Relaxed structures from a DFT study of N on C's site next to a vacancy of C in SiC (P63mc)

They can include metastable forms and reference structures, such as a clean host or a free molecule. Learned potentials proposed many of the starting structures, and made any amorphous part.

A periodic cell (C198NSi200, net moment 1 μB), relaxed in DD-r2SCAN (15.1% exact exchange):
399
Lattice="15.3472 0 0 -7.6736 13.2911 0 0 0 20.0951" pbc="T T T"
Si 0.002 0.002 -0.001
Si 9.211 0.002 -0.001
Si 7.673 2.655 -0.001
Si -3.067 5.318 -0.001
Si 6.094 5.298 0.013
Si 9.194 5.312 0.004
Si 4.565 7.945 0.013
Si 7.653 7.963 0.009
Si 10.734 7.971 0.002
Si -3.074 10.631 -0.001
Si 3.066 10.634 -0.001
Si 6.128 10.623 0.004
Si 9.2 10.628 0.002
C 1.629 2.739 1.849
C 0.116 5.358 1.849
C 0.025 0.036 1.886
C 9.218 0.006 1.885
C 12.293 0.015 1.883
C 4.626 2.624 1.875
C -1.495 2.682 1.876
C 7.683 2.657 1.885
C 10.763 2.665 1.883
C -3.026 5.32 1.886
C 6.073 5.299 1.903
C 9.202 5.314 1.889
C 4.556 7.927 1.903
C -1.534 7.981 1.883
C 1.515 8.011 1.875
C 7.652 7.962 1.894
C 10.738 7.971 1.887
C -3.07 10.633 1.885
C -0.001 10.644 1.883
C 3.072 10.642 1.885
C 6.133 10.63 1.889
C 9.203 10.631 1.887
C -4.599 13.289 1.883
C -1.526 13.285 1.883
Si 2.016 4.709 2.029
Si 3.084 1.778 2.501
Si 6.157 1.761 2.512
Si 9.225 1.779 2.512
Si 12.31 1.791 2.508
Si 0.067 1.85 2.499
Si 7.656 4.423 2.521
Si 10.767 4.434 2.511
Si -1.434 4.45 2.499
Si -3.062 7.092 2.509
Si 0.012 7.099 2.501
Si 6.11 7.072 2.528
Si 9.2 7.087 2.515
Si -4.605 9.746 2.512
Si 4.589 9.735 2.521
Si 7.668 9.741 2.515
Si -1.533 9.75 2.511
Si 1.534 9.768 2.512
Si -6.132 12.41 2.509
Si -3.065 12.406 2.511
Si 0.008 12.41 2.512
Si 3.083 12.416 2.512
Si 6.154 12.424 2.511
Si 4.554 4.355 2.584
Si 2.978 7.083 2.584
C 0.038 1.817 4.396
C 3.07 1.802 4.401
C 6.147 1.773 4.405
C 9.221 1.779 4.403
C 12.299 1.785 4.4
C -1.477 4.441 4.396
C 7.673 4.432 4.409
C 10.764 4.436 4.401
C -3.059 7.093 4.401
C 0.026 7.075 4.401
C 6.133 7.085 4.416
C 9.211 7.09 4.405
C -4.6 9.749 4.403
C -1.526 9.746 4.403
C 4.605 9.746 4.409
C 7.676 9.748 4.405
C 1.539 9.753 4.405
C -6.131 12.412 4.401
C -3.066 12.413 4.403
C 0.008 12.41 4.403
C 3.081 12.413 4.403
C 6.154 12.421 4.401
C 4.594 4.421 4.458
C 3.056 7.085 4.458
N 1.56 4.445 4.617
Si 0.02 0.023 5.017
Si 3.071 0.014 5.023
Si 6.146 0.002 5.026
Si 9.218 0.006 5.024
Si 12.291 0.011 5.022
Si 4.614 2.649 5.046
Si -1.512 2.671 5.019
Si 1.555 2.703 5.041
Si 7.682 2.66 5.027
Si 10.758 2.664 5.022
Si -3.04 5.322 5.017
Si 0.048 5.312 5.041
Si 6.141 5.317 5.046
Si 9.219 5.319 5.023
Si -4.598 7.976 5.023
Si -1.522 7.97 5.023
Si 1.532 7.989 5.046
Si 4.606 7.976 5.046
Si 7.675 7.976 5.027
Si -6.135 10.638 5.023
Si -3.065 10.636 5.023
Si 0.004 10.638 5.025
Si 3.074 10.64 5.027
Si 6.146 10.641 5.023
Si 3.054 5.308 5.07
C 0.009 0.01 6.903
C 3.075 0.005 6.908
C 6.145 0.002 6.91
C 9.215 0.004 6.908
C 12.286 0.006 6.906
C -1.523 2.665 6.905
C 1.547 2.663 6.92
C 4.612 2.656 6.924
C 7.681 2.661 6.91
C 10.752 2.662 6.906
C -3.057 5.32 6.903
C 0.01 5.325 6.92
C 3.081 5.323 6.939
C 6.147 5.32 6.924
C 9.216 5.318 6.907
C -4.599 7.977 6.906
C -1.528 7.978 6.908
C 1.536 7.983 6.924
C 4.611 7.98 6.924
C 7.678 7.978 6.911
C -6.135 10.637 6.906
C -3.065 10.636 6.907
C 0.004 10.637 6.91
C 3.075 10.638 6.91
C 6.144 10.639 6.907
Si 1.542 0.89 7.54
Si 4.61 0.884 7.544
Si 7.68 0.888 7.538
Si 10.75 0.891 7.536
Si 13.82 0.893 7.534
Si 0.009 3.55 7.544
Si 6.147 3.546 7.545
Si 9.216 3.547 7.536
Si 12.287 3.548 7.534
Si -1.528 6.207 7.54
Si 7.683 6.206 7.542
Si 10.752 6.204 7.533
Si -3.065 8.863 7.535
Si 0.001 8.867 7.544
Si 3.074 8.868 7.545
Si 6.146 8.867 7.542
Si 9.213 8.864 7.536
Si -4.6 11.522 7.535
Si -1.531 11.522 7.537
Si 1.539 11.524 7.538
Si 4.61 11.525 7.536
Si 7.679 11.526 7.533
Si 3.079 3.546 7.555
Si 1.541 6.21 7.555
Si 4.615 6.209 7.555
C 1.539 0.887 9.428
C 4.608 0.885 9.431
C 7.677 0.888 9.427
C 10.747 0.889 9.425
C 13.817 0.889 9.424
C 0.004 3.547 9.43
C 3.075 3.546 9.438
C 6.144 3.546 9.432
C 9.213 3.547 9.426
C 12.282 3.547 9.424
C -1.532 6.206 9.428
C 1.538 6.207 9.438
C 4.611 6.207 9.439
C 7.68 6.205 9.431
C 10.747 6.204 9.424
C -3.067 8.863 9.425
C 0.001 8.865 9.431
C 3.073 8.865 9.432
C 6.144 8.865 9.431
C 9.211 8.863 9.426
C -4.602 11.52 9.425
C -1.533 11.521 9.426
C 1.538 11.522 9.427
C 4.608 11.523 9.426
C 7.677 11.522 9.424
Si 0.003 0.002 10.047
Si 3.072 0 10.049
Si 6.143 0 10.048
Si 9.212 0.003 10.048
Si 12.282 0.003 10.047
Si -1.532 2.66 10.046
Si 7.679 2.66 10.049
Si 10.748 2.661 10.047
Si -3.067 5.319 10.047
Si 9.213 5.318 10.049
Si -4.602 7.976 10.047
Si -1.534 7.978 10.049
Si -6.137 10.635 10.047
Si -3.068 10.634 10.047
Si 0.002 10.636 10.048
Si 3.074 10.637 10.049
Si 6.143 10.637 10.049
Si 1.538 2.659 10.05
Si 4.61 2.658 10.052
Si 0.002 5.32 10.05
Si 3.074 5.32 10.054
Si 6.145 5.319 10.053
Si 1.537 7.98 10.052
Si 4.609 7.979 10.053
Si 7.678 7.977 10.051
C 0 -0.001 11.93
C 6.141 -0.001 11.93
C 9.211 0.002 11.931
C 12.28 0.001 11.931
C -1.535 2.658 11.928
C 1.535 2.657 11.93
C 4.607 2.657 11.932
C 7.677 2.66 11.932
C 10.745 2.66 11.931
C -3.071 5.318 11.93
C -0.001 5.318 11.93
C 3.071 5.318 11.933
C 6.141 5.318 11.935
C 9.209 5.317 11.933
C -4.605 7.975 11.931
C -1.536 7.977 11.931
C 1.535 7.978 11.932
C 4.606 7.977 11.935
C 7.674 7.975 11.935
C -6.139 10.633 11.931
C -3.07 10.633 11.93
C 0 10.635 11.93
C 3.072 10.636 11.932
C 6.14 10.633 11.933
C -4.604 13.289 11.931
Si -0.002 1.77 12.556
Si 3.07 1.77 12.556
Si 6.143 1.771 12.557
Si 9.21 1.773 12.56
Si 12.278 1.773 12.559
Si -1.538 4.43 12.556
Si 1.534 4.43 12.555
Si 4.606 4.43 12.558
Si 7.674 4.431 12.563
Si 10.742 4.431 12.561
Si -3.071 7.089 12.56
Si -0.001 7.091 12.556
Si 3.07 7.091 12.558
Si 6.139 7.089 12.564
Si 9.208 7.089 12.563
Si -4.605 9.747 12.56
Si -1.535 9.748 12.559
Si 4.605 9.748 12.563
Si 7.673 9.747 12.563
Si 1.535 9.752 12.557
Si -6.139 12.404 12.56
Si -3.068 12.405 12.559
Si 0.002 12.406 12.559
Si 3.071 12.407 12.56
Si 6.139 12.405 12.561
C -0.006 1.767 14.441
C 3.069 1.768 14.442
C 6.144 1.768 14.442
C 9.208 1.772 14.45
C 12.275 1.771 14.448
C -1.543 4.428 14.441
C 1.529 4.428 14.439
C 4.603 4.428 14.444
C -3.073 7.089 14.449
C -0.004 7.09 14.442
C 3.066 7.089 14.444
C -1.536 9.748 14.448
C 1.533 9.753 14.442
C -6.141 12.402 14.449
C -3.069 12.404 14.448
C 0.001 12.406 14.448
C 3.069 12.406 14.45
C 7.67 4.43 14.454
C 10.738 4.43 14.451
C 6.135 7.087 14.455
C 9.204 7.088 14.454
C -4.607 9.746 14.451
C 4.602 9.744 14.454
C 7.671 9.744 14.454
C 6.136 12.401 14.451
Si 9.208 0 15.071
Si 12.277 -0.001 15.071
Si 1.528 2.653 15.055
Si 4.609 2.652 15.055
Si 7.673 2.657 15.071
Si 10.742 2.658 15.071
Si 13.809 2.657 15.066
Si -0.008 5.314 15.054
Si 3.065 5.314 15.056
Si 6.132 5.315 15.075
Si 9.203 5.316 15.076
Si 12.273 5.316 15.069
Si -1.538 7.975 15.067
Si 1.531 7.982 15.055
Si 4.599 7.97 15.075
Si 7.669 7.972 15.078
Si 10.739 7.974 15.074
Si -3.071 10.632 15.071
Si -0.001 10.635 15.068
Si 3.067 10.634 15.071
Si 6.136 10.629 15.076
Si 9.205 10.631 15.074
Si -4.605 13.289 15.067
Si -1.534 13.29 15.068
Si 7.67 13.288 15.069
C 1.525 2.647 16.928
C 4.613 2.646 16.928
C 13.81 2.657 16.949
C -0.015 5.314 16.928
C 3.055 5.308 16.931
C -1.541 7.976 16.95
C 1.529 7.989 16.928
C -4.606 13.286 16.95
C 9.208 0 16.955
C 12.277 -0.001 16.956
C 7.672 2.656 16.955
C 10.741 2.658 16.956
C 6.123 5.313 16.963
C 9.198 5.316 16.962
C 12.269 5.316 16.952
C 4.593 7.964 16.963
C 7.663 7.969 16.964
C 10.736 7.972 16.959
C -3.073 10.631 16.955
C -0.003 10.635 16.952
C 3.066 10.633 16.955
C 6.133 10.625 16.962
C 9.203 10.628 16.959
C -1.535 13.288 16.952
C 7.668 13.284 16.952
Si 3.07 3.52 17.53
Si 1.514 6.215 17.53
Si 1.531 0.88 17.573
Si 4.603 0.881 17.575
Si 7.672 0.884 17.583
Si 10.743 0.886 17.583
Si 13.812 0.886 17.581
Si 0.001 3.545 17.567
Si 6.134 3.538 17.579
Si 9.206 3.542 17.585
Si 12.277 3.544 17.581
Si -1.542 6.203 17.573
Si 4.575 6.186 17.593
Si 7.658 6.196 17.594
Si 10.735 6.2 17.587
Si -3.075 8.859 17.584
Si -0.005 8.863 17.575
Si 3.061 8.86 17.579
Si 6.125 8.851 17.594
Si 9.199 8.856 17.589
Si -4.609 11.515 17.584
Si -1.538 11.517 17.581
Si 1.532 11.519 17.583
Si 4.601 11.518 17.585
Si 7.667 11.514 17.587
C 3.076 3.486 19.38
C 1.487 6.238 19.38
C 1.531 0.873 19.461
C 4.605 0.875 19.467
C 7.674 0.884 19.474
C 10.745 0.888 19.474
C 13.816 0.891 19.472
C 6.134 3.534 19.472
C 9.208 3.541 19.476
C 12.283 3.546 19.472
C 0.013 3.552 19.457
C -1.548 6.207 19.461
C 4.538 6.165 19.508
C 7.642 6.189 19.489
C 10.732 6.198 19.48
C 6.111 8.841 19.489
C -3.078 8.859 19.474
C -0.01 8.868 19.467
C 3.058 8.862 19.472
C 9.193 8.852 19.481
C -4.61 11.513 19.474
C -1.539 11.517 19.472
C 1.533 11.521 19.474
C 4.601 11.521 19.476
C 7.664 11.512 19.48
Si 2.934 5.239 20.017
Si 12.283 0.005 20.093
Si 4.601 2.647 20.075
Si -1.518 2.668 20.086
Si 1.554 2.651 20.064
Si 10.75 2.661 20.093
Si 0.003 5.337 20.064
Si -1.54 7.976 20.091
Si 1.523 7.977 20.075
Si -0.004 10.636 20.092
Si -4.606 13.287 20.091
Si -1.534 13.287 20.092

A periodic cell (C198NSi200, charge -1), relaxed in DD-r2SCAN (15.1% exact exchange):
399
Lattice="15.3472 0 0 -7.6736 13.2911 0 0 0 20.0951" pbc="T T T"
Si 0.005 0.004 0.002
Si 9.211 0.002 0.001
Si 12.284 0.006 -0.001
Si 7.672 2.654 0.002
Si 10.752 2.661 -0.001
Si -3.064 5.319 0.002
Si 6.094 5.296 0.02
Si 9.194 5.311 0.006
Si 4.564 7.946 0.02
Si 7.649 7.961 0.011
Si 10.732 7.97 0.003
Si -3.076 10.629 0
Si -0.006 10.636 0
Si 3.065 10.634 0.002
Si 6.127 10.623 0.006
Si 9.198 10.626 0.003
Si -1.536 13.284 0
C 0.022 0.032 1.887
C 9.219 0.006 1.885
C 12.294 0.016 1.883
C 4.648 2.579 1.876
C -1.492 2.683 1.877
C 1.631 2.732 1.851
C 7.685 2.651 1.886
C 10.765 2.664 1.883
C -3.031 5.32 1.887
C 6.064 5.286 1.903
C 9.198 5.31 1.889
C 0.112 5.364 1.851
C 4.54 7.926 1.903
C -1.545 7.986 1.883
C 7.64 7.956 1.895
C 10.731 7.969 1.887
C 1.488 8.053 1.876
C -3.074 10.63 1.885
C 3.069 10.647 1.886
C 6.128 10.628 1.889
C 9.197 10.625 1.887
C -0.009 10.654 1.883
C -4.6 13.277 1.883
C -1.521 13.274 1.883
Si 2.176 4.801 2.066
Si 6.159 1.746 2.509
Si 3.082 1.775 2.492
Si 9.226 1.78 2.511
Si 12.316 1.794 2.507
Si 0.083 1.857 2.492
Si 7.642 4.422 2.517
Si 10.765 4.436 2.509
Si -1.42 4.46 2.492
Si -3.066 7.092 2.507
Si 0.008 7.098 2.492
Si 6.086 7.058 2.522
Si 9.192 7.083 2.513
Si -4.61 9.744 2.51
Si 4.58 9.724 2.517
Si 7.66 9.736 2.513
Si -1.535 9.751 2.509
Si 1.522 9.778 2.509
Si -6.135 12.407 2.507
Si -3.066 12.403 2.509
Si 0.006 12.409 2.511
Si 3.084 12.417 2.511
Si 6.154 12.422 2.509
Si 4.495 4.318 2.554
Si 2.917 7.05 2.554
C 0.04 1.818 4.395
C 3.072 1.799 4.4
C 6.15 1.768 4.406
C 9.222 1.779 4.403
C 12.301 1.786 4.4
C -1.476 4.443 4.395
C 7.673 4.43 4.408
C 10.764 4.436 4.401
C -3.061 7.093 4.4
C 0.025 7.078 4.4
C 6.127 7.082 4.414
C 9.207 7.089 4.404
C -4.602 9.748 4.402
C -1.527 9.747 4.403
C 4.603 9.747 4.408
C 7.673 9.746 4.404
C 1.537 9.759 4.406
C -6.131 12.41 4.4
C -3.066 12.412 4.403
C 0.008 12.41 4.405
C 3.082 12.414 4.403
C 6.154 12.421 4.401
C 4.599 4.413 4.457
C 3.052 7.093 4.457
N 1.563 4.447 4.631
Si 0.02 0.026 5.012
Si 3.071 0.016 5.019
Si 6.146 0.001 5.025
Si 9.218 0.006 5.021
Si 12.291 0.012 5.019
Si -1.508 2.674 5.013
Si 1.559 2.708 5.034
Si 4.617 2.653 5.041
Si 7.681 2.659 5.023
Si 10.76 2.665 5.019
Si -3.037 5.321 5.012
Si 0.055 5.313 5.034
Si 6.133 5.309 5.038
Si 9.216 5.317 5.019
Si -4.601 7.975 5.02
Si -1.52 7.969 5.019
Si 1.536 7.989 5.041
Si 4.595 7.974 5.038
Si 7.667 7.971 5.022
Si -6.137 10.637 5.02
Si -3.066 10.635 5.02
Si 0.004 10.638 5.025
Si 3.073 10.639 5.023
Si 6.142 10.64 5.019
Si 3.062 5.312 5.059
C 0.009 0.01 6.902
C 3.075 0.003 6.908
C 6.144 0.001 6.911
C 9.215 0.004 6.908
C 12.286 0.007 6.906
C -1.522 2.666 6.904
C 1.548 2.662 6.919
C 4.612 2.653 6.925
C 7.681 2.66 6.91
C 10.753 2.662 6.906
C -3.057 5.32 6.902
C 0.01 5.327 6.919
C 3.083 5.325 6.939
C 6.148 5.32 6.923
C 9.216 5.318 6.906
C -4.6 7.976 6.906
C -1.529 7.978 6.908
C 1.534 7.985 6.925
C 4.611 7.981 6.923
C 7.677 7.977 6.909
C -6.136 10.636 6.906
C -3.066 10.635 6.907
C 0.003 10.638 6.911
C 3.074 10.639 6.91
C 6.144 10.639 6.906
Si 1.543 0.892 7.537
Si 4.609 0.885 7.542
Si 7.679 0.888 7.536
Si 10.75 0.891 7.534
Si 13.821 0.894 7.531
Si 6.146 3.546 7.542
Si 9.216 3.546 7.534
Si 12.288 3.549 7.531
Si 0.011 3.551 7.54
Si -1.526 6.207 7.537
Si 7.681 6.205 7.539
Si 10.751 6.203 7.53
Si -3.066 8.862 7.532
Si 0.001 8.866 7.542
Si 3.074 8.867 7.542
Si 6.144 8.866 7.539
Si 9.211 8.863 7.533
Si -4.601 11.522 7.532
Si -1.532 11.521 7.536
Si 1.539 11.523 7.536
Si 4.61 11.525 7.534
Si 7.678 11.526 7.53
Si 3.081 3.548 7.551
Si 1.543 6.211 7.551
Si 4.615 6.209 7.551
C 1.539 0.887 9.428
C 4.607 0.885 9.432
C 7.677 0.888 9.427
C 10.747 0.889 9.425
C 13.817 0.89 9.423
C 0.005 3.547 9.429
C 3.075 3.546 9.437
C 6.144 3.546 9.432
C 9.213 3.546 9.426
C 12.283 3.547 9.423
C -1.532 6.206 9.428
C 1.539 6.207 9.437
C 4.612 6.207 9.439
C 7.68 6.205 9.43
C 10.747 6.204 9.423
C -3.068 8.862 9.424
C 0 8.865 9.432
C 3.073 8.865 9.432
C 6.144 8.865 9.43
C 9.211 8.863 9.425
C -4.602 11.52 9.424
C -1.533 11.52 9.427
C 1.537 11.522 9.427
C 4.608 11.523 9.426
C 7.677 11.522 9.423
Si 0.003 0.002 10.045
Si 3.072 0 10.048
Si 6.142 0 10.048
Si 9.212 0.003 10.047
Si 12.282 0.003 10.045
Si -1.531 2.661 10.045
Si 1.539 2.659 10.049
Si 7.679 2.66 10.048
Si 10.748 2.661 10.045
Si -3.066 5.319 10.045
Si 0.003 5.32 10.049
Si 9.213 5.318 10.047
Si -4.602 7.976 10.045
Si -1.534 7.977 10.048
Si 7.677 7.977 10.049
Si -6.137 10.634 10.045
Si -3.068 10.634 10.046
Si 0.001 10.636 10.048
Si 3.073 10.637 10.048
Si 6.143 10.636 10.047
Si 4.609 2.658 10.051
Si 3.075 5.32 10.052
Si 6.145 5.319 10.052
Si 1.537 7.98 10.051
Si 4.609 7.979 10.052
C 0 -0.001 11.929
C 6.141 -0.001 11.93
C 9.211 0.002 11.931
C 12.28 0.002 11.93
C -1.535 2.659 11.928
C 1.535 2.657 11.93
C 4.607 2.657 11.932
C 7.677 2.659 11.931
C 10.745 2.66 11.93
C -3.071 5.318 11.929
C -0.001 5.318 11.93
C 3.071 5.318 11.933
C 6.142 5.317 11.934
C 9.209 5.317 11.932
C -4.605 7.975 11.93
C -1.536 7.976 11.93
C 1.535 7.978 11.932
C 4.606 7.977 11.934
C 7.674 7.975 11.934
C -6.139 10.632 11.93
C -3.07 10.633 11.93
C 0 10.636 11.93
C 3.072 10.636 11.931
C 6.14 10.634 11.932
C -4.604 13.289 11.93
Si -0.001 1.771 12.556
Si 3.07 1.771 12.557
Si 6.143 1.771 12.557
Si 9.211 1.773 12.56
Si 12.279 1.773 12.559
Si -1.537 4.43 12.556
Si 1.534 4.43 12.556
Si 4.606 4.43 12.559
Si 7.674 4.431 12.563
Si 10.743 4.431 12.561
Si -3.071 7.089 12.56
Si -0.001 7.091 12.557
Si 3.07 7.091 12.559
Si 6.139 7.089 12.564
Si 9.208 7.089 12.563
Si -4.605 9.747 12.56
Si -1.535 9.748 12.559
Si 4.605 9.748 12.563
Si 7.673 9.747 12.563
Si 1.535 9.751 12.557
Si -6.139 12.404 12.56
Si -3.069 12.405 12.559
Si 0.002 12.406 12.559
Si 3.071 12.407 12.56
Si 6.139 12.405 12.561
C -0.005 1.768 14.442
C 3.069 1.769 14.443
C 6.143 1.768 14.442
C 9.209 1.772 14.45
C 12.276 1.772 14.449
C -1.541 4.429 14.442
C 1.53 4.428 14.44
C 4.603 4.428 14.444
C -3.074 7.089 14.449
C -0.004 7.09 14.443
C 3.066 7.089 14.444
C -1.536 9.748 14.447
C 1.533 9.753 14.442
C -6.141 12.402 14.449
C -3.07 12.403 14.447
C 0.001 12.406 14.447
C 3.07 12.406 14.45
C 7.67 4.43 14.453
C 10.739 4.43 14.45
C 6.135 7.087 14.454
C 9.204 7.088 14.453
C -4.607 9.745 14.45
C 4.602 9.745 14.453
C 7.67 9.744 14.453
C 6.136 12.402 14.45
Si 6.14 -0.001 15.069
Si 9.208 0 15.072
Si 12.277 0 15.073
Si 1.529 2.654 15.059
Si 4.608 2.653 15.059
Si 7.673 2.657 15.072
Si 10.742 2.658 15.073
Si 13.811 2.658 15.069
Si -0.007 5.314 15.059
Si 3.065 5.314 15.061
Si 6.132 5.314 15.076
Si 9.203 5.316 15.077
Si 12.274 5.316 15.071
Si -1.538 7.975 15.069
Si 1.531 7.981 15.059
Si 4.598 7.971 15.076
Si 7.668 7.972 15.079
Si 10.739 7.973 15.075
Si -3.072 10.632 15.071
Si -0.001 10.635 15.069
Si 3.067 10.634 15.072
Si 6.136 10.63 15.077
Si 9.205 10.631 15.075
Si -4.606 13.289 15.069
Si 7.671 13.288 15.071
C 1.526 2.649 16.931
C 4.612 2.646 16.93
C -0.013 5.314 16.931
C 3.057 5.309 16.934
C -1.541 7.976 16.949
C 1.528 7.988 16.93
C -4.607 13.285 16.949
C 9.208 0 16.955
C 12.277 0 16.956
C -1.536 2.658 16.95
C 7.673 2.655 16.955
C 10.742 2.658 16.956
C 6.125 5.312 16.961
C 9.199 5.315 16.961
C 12.27 5.316 16.952
C 4.593 7.966 16.961
C 7.663 7.969 16.963
C 10.735 7.972 16.958
C -3.074 10.63 16.953
C -0.003 10.635 16.951
C 3.066 10.634 16.955
C 6.133 10.626 16.961
C 9.202 10.628 16.958
C -1.535 13.287 16.951
C 7.669 13.285 16.952
Si 3.07 3.523 17.544
Si 1.516 6.215 17.544
Si 1.532 0.882 17.579
Si 4.602 0.88 17.578
Si 7.672 0.884 17.585
Si 10.743 0.886 17.585
Si 13.813 0.888 17.584
Si 0.004 3.547 17.576
Si 6.133 3.537 17.584
Si 9.206 3.542 17.587
Si 12.279 3.545 17.584
Si -1.54 6.202 17.579
Si 4.579 6.188 17.594
Si 7.658 6.195 17.596
Si 10.736 6.199 17.589
Si -3.076 8.858 17.585
Si -0.006 8.863 17.578
Si 3.06 8.86 17.584
Si 6.124 8.851 17.596
Si 9.198 8.855 17.591
Si -4.61 11.515 17.585
Si -1.539 11.517 17.582
Si 1.531 11.519 17.585
Si 4.6 11.519 17.587
Si 7.667 11.515 17.589
C 3.08 3.494 19.39
C 1.496 6.237 19.39
C 1.533 0.876 19.462
C 4.605 0.87 19.465
C 7.674 0.882 19.474
C 10.746 0.888 19.474
C 13.817 0.892 19.472
C 6.135 3.532 19.472
C 9.209 3.54 19.476
C 12.285 3.546 19.472
C 0.016 3.554 19.46
C -1.545 6.206 19.462
C 4.554 6.174 19.496
C 7.645 6.188 19.488
C 10.733 6.197 19.48
C 6.111 8.844 19.488
C -3.081 8.858 19.473
C -0.014 8.87 19.465
C 3.057 8.864 19.472
C 9.19 8.851 19.481
C -4.613 11.51 19.473
C -1.541 11.516 19.47
C 1.531 11.521 19.474
C 4.6 11.522 19.476
C 7.663 11.513 19.48
Si 2.966 5.257 20.038
Si 4.601 2.642 20.087
Si -1.512 2.671 20.09
Si 1.558 2.659 20.087
Si 0.012 5.337 20.087
Si -1.542 7.974 20.093
Si 1.519 7.981 20.087
Si -4.608 13.286 20.093
